Relaxed structures from a DFT study of AlCl3 adsorbed on Si0.5Ge0.5(100), with OH on each dimer's Si and H on its Ge, on alternate sides of the row

They can include metastable forms and reference structures, such as a clean host or a free molecule. Learned potentials proposed many of the starting structures, and made any amorphous part.

A slab (AlCl3Ge28H24O4Si28), relaxed in r2SCAN+rVV10 with the first 32 atoms held:
88
Lattice="11.0667 0 0 0 11.0667 0 0 0 32" pbc="T T F"
H 3.598 0.842 5.015
H 9.121 0.841 5.006
H 4.704 1.916 5.021
H 10.257 1.954 5.036
H 0.807 3.582 5.037
H 6.372 3.599 5.017
H 1.93 4.685 5.029
H 7.483 4.721 5.046
H 9.133 6.326 5.044
H 3.584 6.371 5
H 4.724 7.489 5.036
H 10.237 7.505 5.044
H 0.831 9.102 5.049
H 6.342 9.119 5.042
H 1.928 10.234 5.017
H 7.467 10.225 5.018
Ge 2.767 0 5.959
Ge 8.3 0 5.959
Si 0 2.767 5.959
Ge 5.533 2.767 5.959
Ge 2.767 5.533 5.959
Si 8.3 5.533 5.959
Si 0 8.3 5.959
Si 5.533 8.3 5.959
Si 1.383 1.383 7.343
Ge 6.917 1.383 7.343
Si 4.15 4.15 7.343
Ge 9.683 4.15 7.343
Si 1.383 6.917 7.343
Si 6.917 6.917 7.343
Ge 4.15 9.683 7.343
Ge 9.683 9.683 7.343
Si 2.725 2.811 8.676
Si 0.054 5.516 8.7
Ge 5.535 5.529 8.723
Ge 2.751 8.274 8.74
Si 8.258 8.307 8.687
Si 5.545 11.056 8.715
Ge 0.001 0.038 8.763
Ge 8.331 2.736 8.785
Ge 4.116 1.394 9.996
Ge 9.677 6.911 9.98
Si 1.372 4.135 10.135
Si 6.931 4.153 10.063
Si 1.397 9.69 10.064
Si 9.714 1.395 10.223
Ge 4.155 6.911 10.218
Ge 6.904 9.676 10.161
Si 8.306 5.53 11.333
Ge 5.532 2.783 11.399
Ge 11.056 8.317 11.391
Si 2.773 11.047 11.355
Ge 8.333 -0.001 11.634
Si 0.039 2.765 11.558
Ge 2.718 5.505 11.636
Si 5.523 8.315 11.614
Si 1.444 1.282 12.792
Ge 9.664 4.243 12.841
Si 7.003 6.858 12.773
Si 4.082 9.764 12.843
Si 9.761 9.617 12.918
Ge 6.823 1.421 12.956
Ge 4.186 4.076 12.994
Ge 1.289 6.987 12.98
Si 6.127 5.06 14.003
Si 4.988 0.429 14.143
Ge 3.232 2.141 14.145
Ge 7.823 3.303 14.142
Ge 8.78 7.778 14.107
Ge 2.26 8.9 14.143
Si 0.483 10.61 14.082
Si 10.508 6.051 14.178
H 8.297 8.118 15.531
H 2.738 2.443 15.565
H 8.194 3.042 15.605
O 5.846 5.693 15.632
H 2.667 8.582 15.588
O 11.043 11.061 15.591
O 5.326 10.933 15.657
O 10.695 5.668 15.764
H 6.391 6.462 15.862
H 0.504 5.43 16.093
H 0.611 0.424 16.171
H 5.518 0.528 16.331
Cl 2.814 5.423 16.283
Al 4.784 5.081 17.02
Cl 5.278 3.021 17.167
Cl 5.378 6.317 18.603

A slab (AlCl3Ge28H24O4Si28), relaxed in r2SCAN+rVV10 with the first 32 atoms held:
88
Lattice="11.0667 0 0 0 11.0667 0 0 0 32" pbc="T T F"
H 3.598 0.842 5.015
H 9.121 0.841 5.006
H 4.704 1.916 5.021
H 10.257 1.954 5.036
H 0.807 3.582 5.037
H 6.372 3.599 5.017
H 1.93 4.685 5.029
H 7.483 4.721 5.046
H 9.133 6.326 5.044
H 3.584 6.371 5
H 4.724 7.489 5.036
H 10.237 7.505 5.044
H 0.831 9.102 5.049
H 6.342 9.119 5.042
H 1.928 10.234 5.017
H 7.467 10.225 5.018
Ge 2.767 0 5.959
Ge 8.3 0 5.959
Si 0 2.767 5.959
Ge 5.533 2.767 5.959
Ge 2.767 5.533 5.959
Si 8.3 5.533 5.959
Si 0 8.3 5.959
Si 5.533 8.3 5.959
Si 1.383 1.383 7.343
Ge 6.917 1.383 7.343
Si 4.15 4.15 7.343
Ge 9.683 4.15 7.343
Si 1.383 6.917 7.343
Si 6.917 6.917 7.343
Ge 4.15 9.683 7.343
Ge 9.683 9.683 7.343
Si 2.724 2.81 8.673
Si 0.046 5.523 8.704
Ge 5.538 5.525 8.723
Ge 2.752 8.273 8.74
Si 8.259 8.307 8.69
Si 5.555 11.049 8.712
Ge 11.064 0.041 8.762
Ge 8.33 2.736 8.786
Ge 4.132 1.397 9.978
Ge 9.663 6.911 9.999
Si 1.365 4.137 10.126
Si 6.934 4.15 10.068
Si 1.392 9.691 10.059
Si 9.707 1.39 10.227
Ge 4.163 6.915 10.214
Ge 6.914 9.676 10.17
Si 2.794 11.045 11.325
Ge 5.538 2.768 11.396
Si 8.286 5.531 11.356
Ge 11.048 8.335 11.401
Si 0.021 2.776 11.553
Ge 2.723 5.497 11.611
Si 5.544 8.304 11.617
Ge 8.331 0.006 11.661
Si 1.475 1.308 12.745
Si 6.98 6.833 12.814
Si 4.107 9.774 12.815
Ge 9.634 4.228 12.86
Ge 1.283 6.968 12.948
Ge 6.829 1.436 12.989
Ge 4.208 4.089 12.957
Si 9.743 9.613 12.965
Si 0.581 10.578 13.963
Ge 3.245 2.168 14.127
Si 6.041 5.098 14.124
Ge 8.776 7.747 14.124
Ge 2.312 8.853 14.104
Si 4.979 0.441 14.152
Ge 7.771 3.347 14.18
Si 10.519 6.023 14.164
H 8.286 8.065 15.54
O 0.324 0.156 15.591
H 2.748 2.471 15.556
H 8.186 3.037 15.624
O 5.536 5.552 15.631
H 2.675 8.592 15.569
O 5.188 -0.001 15.722
O 10.835 5.478 15.687
H 0.898 0.907 15.809
H 6.081 10.938 16.062
H 6.164 5.997 16.206
Cl 8.372 11.001 16.272
H 11.001 6.149 16.359
Al 10.343 10.652 17.004
Cl 10.816 8.592 17.203
Cl 10.965 0.852 18.551

A slab (AlCl3Ge28H24O4Si28), relaxed in r2SCAN+rVV10 with the first 32 atoms held:
88
Lattice="11.0667 0 0 0 11.0667 0 0 0 32" pbc="T T F"
H 3.598 0.842 5.015
H 9.121 0.841 5.006
H 4.704 1.916 5.021
H 10.257 1.954 5.036
H 0.807 3.582 5.037
H 6.372 3.599 5.017
H 1.93 4.685 5.029
H 7.483 4.721 5.046
H 9.133 6.326 5.044
H 3.584 6.371 5
H 4.724 7.489 5.036
H 10.237 7.505 5.044
H 0.831 9.102 5.049
H 6.342 9.119 5.042
H 1.928 10.234 5.017
H 7.467 10.225 5.018
Ge 2.767 0 5.959
Ge 8.3 0 5.959
Si 0 2.767 5.959
Ge 5.533 2.767 5.959
Ge 2.767 5.533 5.959
Si 8.3 5.533 5.959
Si 0 8.3 5.959
Si 5.533 8.3 5.959
Si 1.383 1.383 7.343
Ge 6.917 1.383 7.343
Si 4.15 4.15 7.343
Ge 9.683 4.15 7.343
Si 1.383 6.917 7.343
Si 6.917 6.917 7.343
Ge 4.15 9.683 7.343
Ge 9.683 9.683 7.343
Si 2.726 2.811 8.673
Si 0.047 5.519 8.705
Ge 5.539 5.522 8.722
Ge 2.755 8.274 8.741
Si 8.261 8.307 8.688
Si 5.549 11.05 8.716
Ge 11.06 0.043 8.758
Ge 8.332 2.737 8.788
Ge 4.123 1.395 9.988
Ge 9.665 6.911 9.995
Si 1.37 4.133 10.128
Si 6.936 4.152 10.072
Si 1.384 9.691 10.05
Si 9.71 1.393 10.229
Ge 4.166 6.909 10.212
Ge 6.915 9.674 10.166
Si 2.744 0.003 11.329
Ge 5.541 2.767 11.401
Si 8.278 5.549 11.358
Ge 11.052 8.329 11.393
Si 0.034 2.767 11.557
Ge 2.739 5.486 11.613
Si 5.555 8.293 11.614
Ge 8.349 11.05 11.655
Si 1.432 1.288 12.806
Ge 9.644 4.237 12.827
Si 4.071 9.755 12.762
Si 6.99 6.845 12.852
Ge 1.299 6.968 12.939
Ge 6.87 1.44 12.984
Ge 4.234 4.095 12.971
Si 9.777 9.61 12.958
Si 4.932 0.474 13.998
Ge 3.213 2.201 14.127
Si 10.527 6.023 14.145
Ge 8.801 7.769 14.138
Ge 2.28 8.884 14.096
Si 0.525 10.596 14.111
Ge 7.809 3.354 14.174
Si 6.078 5.096 14.152
H 2.74 8.585 15.542
H 2.822 2.461 15.585
H 8.287 3.044 15.592
H 8.376 8.106 15.573
O 5.21 10.903 15.623
O 10.853 5.44 15.656
O 5.744 5.653 15.669
O 0.33 10.975 15.702
H 4.645 10.149 15.855
H 10.542 0.234 16.006
Cl 8.225 0.102 16.383
H 5.631 4.985 16.355
H 0 6.066 16.353
Al 6.232 0.458 17.038
Cl 5.723 2.517 17.163
Cl 5.575 10.3 18.608

A slab (AlCl3Ge28H24O4Si28), relaxed in r2SCAN+rVV10 with the first 32 atoms held:
88
Lattice="11.0667 0 0 0 11.0667 0 0 0 32" pbc="T T F"
H 3.598 0.842 5.015
H 9.121 0.841 5.006
H 4.704 1.916 5.021
H 10.257 1.954 5.036
H 0.807 3.582 5.037
H 6.372 3.599 5.017
H 1.93 4.685 5.029
H 7.483 4.721 5.046
H 9.133 6.326 5.044
H 3.584 6.371 5
H 4.724 7.489 5.036
H 10.237 7.505 5.044
H 0.831 9.102 5.049
H 6.342 9.119 5.042
H 1.928 10.234 5.017
H 7.467 10.225 5.018
Ge 2.767 0 5.959
Ge 8.3 0 5.959
Si 0 2.767 5.959
Ge 5.533 2.767 5.959
Ge 2.767 5.533 5.959
Si 8.3 5.533 5.959
Si 0 8.3 5.959
Si 5.533 8.3 5.959
Si 1.383 1.383 7.343
Ge 6.917 1.383 7.343
Si 4.15 4.15 7.343
Ge 9.683 4.15 7.343
Si 1.383 6.917 7.343
Si 6.917 6.917 7.343
Ge 4.15 9.683 7.343
Ge 9.683 9.683 7.343
Si 2.724 2.81 8.676
Si 0.047 5.52 8.704
Ge 5.535 5.527 8.722
Ge 2.755 8.274 8.736
Si 8.259 8.304 8.691
Si 5.549 11.051 8.717
Ge 0 0.042 8.761
Ge 8.329 2.74 8.784
Ge 4.119 1.391 9.992
Ge 9.667 6.907 9.996
Si 1.367 4.136 10.131
Si 6.939 4.162 10.067
Si 1.391 9.685 10.054
Si 9.711 1.397 10.218
Ge 4.16 6.915 10.212
Ge 6.908 9.671 10.169
Si 2.773 11.037 11.345
Ge 5.543 2.775 11.39
Si 8.288 5.541 11.364
Ge 11.057 8.322 11.391
Si 0.018 2.781 11.556
Ge 2.712 5.513 11.617
Si 5.539 8.295 11.624
Ge 8.35 11.062 11.634
Si 1.403 1.264 12.769
Si 6.996 6.853 12.834
Si 4.077 9.739 12.828
Ge 9.649 4.249 12.866
Si 9.776 9.618 12.928
Ge 6.857 1.434 12.954
Ge 4.256 4.161 12.958
Ge 1.285 6.986 12.974
Ge 3.316 2.133 13.915
Si 5.04 0.382 14.102
Ge 8.777 7.805 14.13
Si 0.494 10.602 14.116
Ge 7.8 3.323 14.174
Si 6.117 5.114 14.162
Si 10.498 6.073 14.186
Ge 2.269 8.887 14.152
H 2.691 2.388 15.412
O 11.056 0.003 15.612
H 8.216 2.97 15.61
H 8.34 8.171 15.551
H 2.688 8.551 15.589
O 5.283 10.93 15.643
O 5.811 5.721 15.659
O 10.712 5.711 15.771
H 0.499 5.377 16.079
H 0.612 0.395 16.237
H 5.546 0.523 16.297
H 5.568 5.097 16.352
Cl 2.587 5.024 16.848
Al 3.089 2.974 16.973
Cl 5.191 2.753 17.231
Cl 1.843 1.67 18.052

A slab (Ge28H24O4Si28), relaxed in r2SCAN+rVV10 with the first 32 atoms held:
84
Lattice="11.0667 0 0 0 11.0667 0 0 0 28" pbc="T T F"
H 3.598 0.842 5.015
H 9.121 0.841 5.006
H 4.704 1.916 5.021
H 10.257 1.954 5.036
H 0.807 3.582 5.037
H 6.372 3.599 5.017
H 1.93 4.685 5.029
H 7.483 4.721 5.046
H 9.133 6.326 5.044
H 3.584 6.371 5
H 4.724 7.489 5.036
H 10.237 7.505 5.044
H 0.831 9.102 5.049
H 6.342 9.119 5.042
H 1.928 10.234 5.017
H 7.467 10.225 5.018
Ge 2.767 0 5.959
Ge 8.3 0 5.959
Si 0 2.767 5.959
Ge 5.533 2.767 5.959
Ge 2.767 5.533 5.959
Si 8.3 5.533 5.959
Si 0 8.3 5.959
Si 5.533 8.3 5.959
Si 1.383 1.383 7.343
Ge 6.917 1.383 7.343
Si 4.15 4.15 7.343
Ge 9.683 4.15 7.343
Si 1.383 6.917 7.343
Si 6.917 6.917 7.343
Ge 4.15 9.683 7.343
Ge 9.683 9.683 7.343
Si 2.723 2.808 8.674
Si 0.048 5.516 8.703
Ge 5.538 5.529 8.722
Ge 2.755 8.275 8.742
Si 8.257 8.304 8.688
Si 5.547 11.051 8.714
Ge 0.002 0.041 8.761
Ge 8.334 2.737 8.787
Ge 4.115 1.388 9.988
Ge 9.662 6.903 9.99
Si 1.364 4.13 10.13
Si 6.937 4.159 10.064
Si 1.399 9.696 10.06
Si 9.719 1.395 10.225
Ge 4.165 6.915 10.217
Ge 6.905 9.67 10.165
Ge 5.533 2.777 11.374
Si 8.286 5.537 11.364
Ge 11.052 8.324 11.375
Si 2.772 11.053 11.361
Si 0.036 2.765 11.571
Ge 2.726 5.493 11.609
Si 5.54 8.305 11.631
Ge 8.34 11.06 11.63
Si 1.449 1.286 12.814
Si 6.984 6.84 12.836
Si 4.084 9.759 12.838
Ge 6.834 1.433 12.933
Ge 9.647 4.234 12.861
Ge 1.292 6.981 12.936
Si 9.767 9.611 12.919
Ge 4.214 4.083 12.953
Si 5.009 0.43 14.113
Ge 3.263 2.163 14.13
Si 6.045 5.087 14.12
Ge 8.787 7.781 14.121
Ge 2.261 8.881 14.124
Si 0.491 10.598 14.082
Ge 7.772 3.331 14.151
Si 10.522 6.059 14.154
H 2.828 2.497 15.574
H 8.168 2.985 15.599
O 5.567 5.521 15.648
H 8.361 8.14 15.555
H 2.66 8.539 15.569
O 5.379 10.943 15.633
O 0.003 11.036 15.607
O 10.811 5.704 15.747
H 0.509 5.155 15.941
H 6.141 6.125 16.127
H 0.66 0.396 16.163
H 5.948 0.435 16.169
